Relaxed structures from a DFT study of anatase TiO2 with 1 Be for Ti and 2 interstitial H in 8 formula units; lowest arrangement found, stress-free

They can include metastable forms, forms that only their symmetry keeps from distorting, and reference structures, such as a clean host or a free molecule. Many lattices were held, and may come from another functional. Learned potentials proposed many of the starting structures, and made any amorphous part.

A crystal, started in the anatase structure (1 Be, 2 H, 16 O and 7 Ti atoms), loosely relaxed in PBEsol with the lattice free:
26
Lattice="3.7499 3.7865 0.014 3.7647 -3.8014 -0.0473 0.041 -0.0759 -9.5901" pbc="T T T"
Ti 3.754 -3.824 -9.566
Ti 3.765 -0.015 -9.599
O 3.733 -1.89 -9.204
O 3.92 1.901 -9.197
O 0.089 -0.013 -7.593
O 3.768 -0.013 -7.646
Ti 3.846 -1.899 -7.235
Ti 3.821 1.869 -7.197
O 5.706 -1.881 -6.868
O 1.954 -1.977 -6.831
O 3.845 -1.872 -5.247
O 3.826 1.803 -5.239
Ti 1.965 -1.892 -4.882
Ti 1.958 1.722 -4.789
O 1.906 -0.054 -4.659
O 5.804 -0.021 -4.366
O 1.968 1.825 -2.804
O 5.587 1.883 -2.796
Ti 5.758 -0.12 -2.507
H 4.797 2.396 -2.473
H 3.195 -0.904 -2.417
O 3.837 -0.244 -2.02
O 0.081 0.029 -1.988
Be 1.484 0.713 -1.874
O 5.658 0.049 -0.445
O 1.9 0.319 -0.42

A crystal, started in the anatase structure (1 Be, 2 H, 16 O and 7 Ti atoms), loosely relaxed in PBEsol with the lattice free:
26
Lattice="3.6627 3.8332 0.0673 3.6361 -3.807 -0.0461 -0.0272 -0.1403 -9.668" pbc="T T T"
Ti 3.629 -3.909 -9.613
Ti 3.574 -0.094 -9.638
O 3.417 -1.953 -9.247
O 3.794 1.857 -9.191
O -0.002 -0.098 -7.661
O 3.55 -0.081 -7.692
Ti 3.578 -1.959 -7.292
Ti 3.62 1.79 -7.239
O 5.417 -1.929 -6.857
O 5.433 1.737 -6.765
O 3.575 -1.719 -5.237
O 3.586 1.503 -5.2
O 1.295 -0.117 -4.678
Ti 1.817 1.82 -4.735
Ti 5.466 1.773 -4.701
H 0.309 -0.115 -4.531
O 5.732 -0.127 -4.445
O 5.331 1.694 -2.852
O 1.787 1.814 -2.818
Ti 5.284 -0.101 -2.398
H 4.191 2.684 -2.239
O 0.21 -0.234 -2.023
O 3.474 -0.078 -1.981
Be 1.832 0.48 -1.958
O 5.48 -0.008 -0.483
O 1.796 0.46 -0.317

A crystal, started in the anatase structure (1 Be, 2 H, 16 O and 7 Ti atoms), loosely relaxed in PBEsol with the lattice free:
26
Lattice="3.8344 3.6603 0.0899 3.8144 -3.6398 0.0595 -0.1848 -0.0384 -9.6886" pbc="T T T"
Ti 3.538 3.396 -9.575
H 2.509 -1.263 -9.508
O 3.434 -1.52 -9.247
Be 4.173 0.047 -9.142
O 3.597 1.634 -9.137
O 3.635 -3.64 -7.703
O 4.191 -0.007 -7.483
Ti 3.739 -1.792 -7.133
Ti 3.745 1.788 -7.093
O 1.865 -1.631 -6.789
O 1.877 1.615 -6.777
O 3.733 -1.829 -5.239
O 3.739 1.81 -5.158
Ti 1.835 -1.822 -4.835
Ti 5.621 -1.842 -4.755
O 1.778 -0.02 -4.362
O 5.641 -0.005 -4.333
O 2.129 -1.855 -2.797
O 5.303 -1.836 -2.74
Ti 1.918 0.007 -2.312
Ti 5.506 0.016 -2.264
O 3.716 0.382 -2.154
H 3.696 2.091 -2.123
O 3.686 3.095 -2.042
O 1.622 0.044 -0.483
O 5.7 0.079 -0.334

A crystal, started in the anatase structure (1 Be, 2 H, 16 O and 7 Ti atoms), loosely relaxed in PBEsol with the lattice free:
26
Lattice="3.7863 3.7581 -0.0107 3.8118 -3.7836 0.0213 -0.0132 0.0395 -9.5569" pbc="T T T"
O 3.816 -1.971 -9.139
O 3.716 1.804 -9.127
O 0.145 -0.067 -7.559
O 3.653 -0.073 -7.542
Ti 3.685 -2.017 -7.202
Ti 3.694 1.788 -7.183
O 5.712 -1.741 -6.727
O 5.672 1.624 -6.748
Be 5.238 -1.275 -5.309
O 3.823 -1.855 -5.213
O 3.877 1.803 -5.092
H 2.775 0.514 -4.686
Ti 5.845 1.715 -4.705
H 3.41 2.562 -4.638
O 5.837 -0.198 -4.384
O 2.056 -0.089 -4.34
O 5.68 1.737 -2.83
O 1.893 1.778 -2.515
Ti 5.694 -0.177 -2.326
Ti 1.899 -0.005 -2.347
O 3.796 3.642 -1.97
O 3.808 -0.119 -1.942
O 1.905 -0.176 -0.369
O 5.702 -0.072 -0.347
Ti 3.816 -0.126 0.004
Ti 3.829 3.636 -0.024

A crystal, started in the anatase structure (1 Be, 2 H, 16 O and 7 Ti atoms), relaxed in PBEsol with the lattice free:
26
Lattice="3.6392 3.8111 0.0618 3.6575 -3.8292 -0.0666 0.0061 -0.1593 -9.667" pbc="T T T"
Ti 0.06 -0.102 -9.607
Ti 3.77 -0.112 -9.602
O 3.933 -1.984 -9.263
O 3.548 1.832 -9.2
O 0.044 -0.105 -7.71
O 3.788 -0.114 -7.655
Ti 3.762 -2.043 -7.311
Ti 3.722 1.804 -7.247
O 1.924 -1.965 -6.879
O 1.915 1.704 -6.784
O 3.734 -2.367 -5.27
O 3.728 2.084 -5.198
Ti 1.951 -2.016 -4.807
O 5.093 -0.145 -4.683
Ti 1.937 1.74 -4.715
H 4.099 -0.153 -4.576
O 2.31 -0.165 -4.497
O 1.891 -2.001 -2.889
O 1.923 1.648 -2.872
Ti 2.143 -0.129 -2.425
H 3.199 2.666 -2.271
O 3.909 -0.087 -1.969
Be 5.519 0.465 -1.97
O 3.467 3.59 -2.007
O 1.897 -0.036 -0.497
O 5.567 0.461 -0.323

A crystal, started in the anatase structure (1 Be, 2 H, 16 O and 7 Ti atoms), relaxed in r2SCAN+rVV10 with the lattice free:
26
Lattice="3.6552 3.8204 0.0608 3.6631 -3.8286 -0.0584 -0.0035 -0.1486 -9.6205" pbc="T T T"
Ti 0.05 -0.098 -9.559
Ti 3.776 -0.105 -9.562
O 3.939 -1.977 -9.222
O 3.547 1.84 -9.162
O 0.021 -0.099 -7.668
O 3.803 -0.103 -7.607
Ti 3.763 -2.033 -7.267
Ti 3.723 1.814 -7.207
O 1.917 -1.944 -6.851
O 1.914 1.703 -6.755
O 3.731 -2.349 -5.236
O 3.729 2.092 -5.159
Ti 1.944 -1.998 -4.784
O 5.12 -0.128 -4.662
Ti 1.931 1.75 -4.687
O 2.291 -0.152 -4.471
H 4.145 -0.134 -4.543
O 1.898 -1.998 -2.865
O 1.882 1.657 -2.846
Ti 2.13 -0.116 -2.409
H 3.267 2.683 -2.25
O 3.908 -0.054 -1.964
Be 5.529 0.48 -1.964
O 3.498 3.606 -2.021
O 1.902 -0.059 -0.477
O 5.588 0.453 -0.325

A crystal, started in the anatase structure (1 Be, 2 H, 16 O and 7 Ti atoms), relaxed in LDA with the lattice free:
26
Lattice="3.6054 3.7653 0.062 3.625 -3.7846 -0.0637 0.0022 -0.1554 -9.587" pbc="T T T"
Ti 3.685 -3.877 -9.602
Ti 3.74 -0.107 -9.529
O 3.92 -1.966 -9.186
O 3.503 1.805 -9.125
O 0.02 -0.104 -7.647
O 3.772 -0.116 -7.586
Ti 3.731 -2.024 -7.245
Ti 3.686 1.781 -7.186
O 1.907 -1.929 -6.816
O 1.899 1.657 -6.714
O 3.698 -2.355 -5.22
O 3.689 2.096 -5.153
Ti 1.926 -1.993 -4.772
Ti 1.914 1.74 -4.673
O 5.01 -0.138 -4.646
H 4.004 -0.145 -4.535
O 2.318 -0.154 -4.449
O 1.868 -1.983 -2.867
O 1.916 1.645 -2.834
Ti 2.115 -0.131 -2.401
H 3.158 2.619 -2.268
O 3.878 -0.096 -1.952
Be 5.469 0.453 -1.957
O 3.451 3.541 -1.99
O 1.888 -0.05 -0.485
O 5.523 0.477 -0.33
